Relaxed point defects in Ca2Al2O5 (Ima2)

Each is one defect in a periodic cell, named by the atoms that it adds and removes. Nearby atoms may have rearranged, and its site needn't be the most stable one. Unless it was free, the lattice is the bulk crystal's, which may come from another functional.

One interstitial He atom (Al20Ca20HeO50), relaxed in r2SCAN with the lattice free:
91
Lattice="-7.189 -2.6944 7.8487 7.189 -2.6944 7.8487 7.189 8.1144 2.627" pbc="T T T"
O 3.581 3.394 1.971
O 2.014 0.293 2.469
O 5.148 5.672 2.462
Al -0.04 -0.006 2.571
Ca 1.521 2.554 2.594
O -0.15 1.342 3.884
O 7.289 6.743 3.887
O 3.581 -0.738 4.561
O 3.581 4.671 4.573
O 2.02 2.401 5.11
O 5.142 2.401 5.11
Ca -1.55 -0.133 5.218
Ca 1.536 0.133 5.211
Ca 5.626 0.133 5.211
Ca 5.632 5.535 5.239
Al 3.581 3.112 5.44
O 0.145 -1.365 6.495
O -0.155 1.365 6.498
O 7.318 1.365 6.498
O 7.021 4.044 6.502
O 7.336 6.769 6.507
O 3.581 -1.929 7.164
O 3.581 3.456 7.198
O -2.039 -0.307 7.721
O 2.019 0.316 7.731
O 5.143 0.316 7.731
O 9.207 5.102 7.731
O 2.014 5.714 7.736
O 5.148 5.714 7.736
Ca -5.663 -2.573 7.838
Ca -1.553 -2.573 7.838
Al 0.001 0.002 7.799
Al 7.161 0.002 7.799
Ca 1.533 2.578 7.844
Ca 5.629 2.578 7.844
Ca 8.715 2.833 7.831
Al 7.179 5.41 7.804
Al 10.77 5.819 8.045
Al 3.581 -0.395 8.056
Al -3.608 0.392 8.055
Al 3.581 5.012 8.067
O 0.155 -1.342 9.11
O 7.007 -1.342 9.11
O -0.153 1.335 9.115
O 7.315 1.335 9.115
O 0.131 4.072 9.12
O 7.031 4.072 9.12
O 3.581 -0.749 9.816
O 3.581 4.674 9.825
O -2.04 -2.401 10.317
O 9.203 2.977 10.311
O 2.006 -2.987 10.418
O 5.156 -2.987 10.418
Al 0.013 -2.7 10.42
Ca -1.548 -0.141 10.442
O 2.015 2.409 10.351
O 5.147 2.409 10.351
Al -0.037 2.702 10.418
Al 7.199 2.702 10.418
Ca 8.712 5.281 10.427
Ca 12.828 5.281 10.427
Ca 1.531 0.142 10.455
Ca 5.631 0.142 10.455
Al -3.608 -3.1 10.653
Al 3.581 -2.278 10.727
Al 10.77 2.264 10.651
Al 3.581 3.112 10.68
He 10.77 4.448 11.395
O 0.124 -1.353 11.732
O -0.167 1.37 11.735
O 7.329 1.37 11.735
O 7.062 4.048 11.735
O 3.581 3.446 12.438
O 3.581 -1.949 12.476
Al -0.024 0.009 13.036
Al 7.186 0.009 13.036
O 2.016 0.316 12.969
O 5.146 0.316 12.969
Ca 1.524 -2.828 13.067
Ca 1.525 2.583 13.062
Ca 5.637 2.583 13.062
Ca 8.72 2.841 13.087
Al 3.581 -0.383 13.314
O -0.172 -4.059 14.344
O 7.33 1.35 14.351
O 7.015 4.075 14.355
O 3.581 -0.726 15.072
O 2.012 -3.001 15.57
O 5.145 2.407 15.58
Ca 5.637 0.139 15.679
Al 7.172 2.715 15.653
